Relaxed structures: Im-3m Na(110) on P6/mmm HfB2(11-20)

9 cells of Na(110) on 6 of HfB2(11-20), with [1-12] along [0001]; the film is strained by +1.8% and −0.1% in the plane and −0.6% along its normal. The learned potential PET-MAD placed the film on the substrate, for up to three pairs of terminations. DFT then relaxed up to 6 Å on each side of the interface, with the rest of the substrate held and the rest of the film rigid, and the same atoms of each slab alone.

The interface (B96Hf48Na36), relaxed in r2SCAN+rVV10:
180
Lattice="10.4261 0 0 0 10.8522 0 0 0 35.84" pbc="T T F"
Hf 0 2.712 6.889
Hf 3.476 2.712 6.889
Hf 6.951 2.712 6.889
Hf 0 8.139 6.889
Hf 3.476 8.139 6.889
Hf 6.951 8.139 6.889
B 1.737 0.867 6.97
B 5.213 0.867 6.97
B 8.688 0.867 6.97
B 1.74 4.552 6.966
B 5.215 4.552 6.966
B 8.69 4.552 6.966
B 1.737 6.293 6.97
B 5.213 6.293 6.97
B 8.688 6.293 6.97
B 1.74 9.978 6.966
B 5.215 9.978 6.966
B 8.69 9.978 6.966
Hf 0.001 -0.001 8.47
Hf 3.477 -0.001 8.47
Hf 6.952 -0.001 8.47
B 1.738 1.81 8.477
B 5.213 1.81 8.477
B 8.688 1.81 8.477
B 1.739 3.615 8.479
B 5.215 3.615 8.479
B 8.69 3.615 8.479
Hf 0.001 5.426 8.47
Hf 3.477 5.426 8.47
Hf 6.952 5.426 8.47
B 1.738 7.236 8.477
B 5.213 7.236 8.477
B 8.688 7.236 8.477
B 1.739 9.041 8.479
B 5.215 9.041 8.479
B 8.69 9.041 8.479
Hf 0 2.714 10.037
Hf 3.475 2.714 10.037
Hf 6.95 2.714 10.037
Hf 0 8.14 10.037
Hf 3.475 8.14 10.037
Hf 6.95 8.14 10.037
B 1.738 0.905 10.057
B 5.214 0.905 10.057
B 8.689 0.905 10.057
B 1.739 4.521 10.057
B 5.214 4.521 10.057
B 8.69 4.521 10.057
B 1.738 6.332 10.057
B 5.214 6.332 10.057
B 8.689 6.332 10.057
B 1.739 9.947 10.057
B 5.214 9.947 10.057
B 8.69 9.947 10.057
Hf 0 0 11.612
Hf 3.475 0 11.612
Hf 6.951 0 11.612
B 1.738 1.809 11.612
B 5.213 1.809 11.612
B 8.688 1.809 11.612
B 1.738 3.617 11.612
B 5.213 3.617 11.612
B 8.688 3.617 11.612
Hf 0 5.426 11.612
Hf 3.475 5.426 11.612
Hf 6.951 5.426 11.612
B 1.738 7.235 11.612
B 5.213 7.235 11.612
B 8.688 7.235 11.612
B 1.738 9.043 11.612
B 5.213 9.043 11.612
B 8.688 9.043 11.612
B 1.736 0.906 13.181
B 5.212 0.906 13.178
B 8.688 0.906 13.181
Hf -0.001 2.713 13.172
Hf 3.474 2.714 13.171
Hf 6.95 2.713 13.171
B 1.736 4.52 13.18
B 5.213 4.521 13.18
B 8.688 4.52 13.179
B 1.736 6.332 13.18
B 5.212 6.332 13.179
B 8.688 6.333 13.179
Hf -0.001 8.139 13.172
Hf 3.474 8.139 13.171
Hf 6.95 8.139 13.171
B 1.736 9.947 13.18
B 5.212 9.946 13.178
B 8.688 9.947 13.181
Hf -0.001 0 14.748
Hf 3.473 0 14.743
Hf 6.948 0 14.742
B 5.211 1.807 14.744
B 5.212 3.619 14.749
B 8.687 3.619 14.748
Hf 3.473 5.426 14.744
Hf 6.95 5.426 14.744
Hf 10.424 5.426 14.745
B 5.212 7.232 14.749
B 8.687 7.234 14.748
B 5.211 9.045 14.745
B 1.736 1.807 14.751
B 8.687 1.807 14.752
B 1.736 3.619 14.75
B 1.736 7.234 14.751
B 1.736 9.046 14.751
B 8.687 9.046 14.751
B 1.739 0.899 16.334
B 5.208 0.902 16.32
B 8.683 0.898 16.334
B 1.732 4.527 16.33
B 5.213 4.528 16.329
B 8.685 4.525 16.327
B 1.732 6.326 16.332
B 5.213 6.324 16.328
B 8.685 6.328 16.327
B 1.739 9.953 16.334
B 5.208 9.951 16.32
B 8.683 9.955 16.333
Hf 3.473 2.716 16.358
Hf 6.948 2.713 16.357
Hf 10.423 2.711 16.363
Hf 3.473 8.137 16.359
Hf 6.948 8.139 16.356
Hf 10.424 8.143 16.363
B 1.741 1.834 17.844
B 5.21 1.832 17.825
B 8.681 1.825 17.849
B 1.734 3.599 17.845
B 5.211 3.6 17.843
B 8.684 3.591 17.836
B 5.212 7.253 17.841
B 8.684 7.263 17.835
B 1.74 9.021 17.844
B 5.211 9.018 17.825
B 8.68 9.027 17.847
Hf 0.006 0.002 17.898
Hf 3.486 -0.001 17.896
Hf 3.469 5.426 17.88
Hf 6.962 5.426 17.896
Hf 10.407 5.428 17.885
B 1.734 7.255 17.85
Hf 6.92 10.851 17.881
Na 0.001 2.737 19.741
Na 6.927 2.7 19.744
Na 10.411 8.151 19.744
Na 3.515 2.645 19.754
Na 6.93 8.141 19.762
Na 3.529 8.205 19.753
Na 8.573 0.054 20.738
Na 5.131 5.366 20.754
Na 1.689 5.505 20.756
Na 1.705 0.041 21.138
Na 8.682 5.41 21.378
Na 5.265 10.673 22.188
Na 9.645 2.046 23.301
Na 6.212 3.157 23.302
Na 2.691 3.545 23.284
Na 2.459 7.847 23.274
Na 9.363 8.805 23.279
Na 5.957 7.126 23.382
Na 7.737 0.679 26.113
Na 4.261 1.885 26.113
Na 0.786 3.091 26.113
Na 7.737 4.297 26.113
Na 4.261 5.503 26.113
Na 0.786 6.708 26.113
Na 7.737 7.914 26.113
Na 4.261 9.12 26.113
Na 0.786 10.326 26.113
Na 2.524 0.683 29.052
Na 9.475 1.889 29.052
Na 5.999 3.095 29.052
Na 2.524 4.301 29.052
Na 9.475 5.506 29.052
Na 5.999 6.712 29.052
Na 2.524 7.918 29.052
Na 9.475 9.124 29.052
Na 5.999 10.33 29.052

The strained slab of Im-3m Na(110) alone (Na36), relaxed in r2SCAN+rVV10:
36
Lattice="10.4261 0 0 0 10.8522 0 0 0 22.4" pbc="T T F"
Na 7.665 0.69 6.83
Na 4.165 1.905 6.835
Na 0.669 3.064 6.838
Na 7.638 4.303 6.848
Na 4.161 5.527 6.809
Na 4.189 9.134 6.832
Na 0.68 10.286 6.84
Na 0.663 6.662 6.857
Na 7.634 7.915 6.851
Na 2.408 0.733 9.723
Na 9.366 1.897 9.723
Na 5.893 3.105 9.742
Na 2.416 4.333 9.702
Na 9.359 5.515 9.742
Na 5.873 6.715 9.719
Na 2.412 7.955 9.71
Na 9.359 9.126 9.725
Na 5.892 10.342 9.713
Na 7.627 0.703 12.652
Na 4.152 1.909 12.652
Na 0.676 3.115 12.652
Na 7.627 4.32 12.652
Na 4.152 5.526 12.652
Na 0.676 6.732 12.652
Na 7.627 7.938 12.652
Na 4.152 9.143 12.652
Na 0.676 10.349 12.652
Na 2.414 0.707 15.591
Na 9.365 1.913 15.591
Na 5.89 3.119 15.591
Na 2.414 4.324 15.591
Na 9.365 5.53 15.591
Na 5.89 6.736 15.591
Na 2.414 7.942 15.591
Na 9.365 9.148 15.591
Na 5.89 10.353 15.591
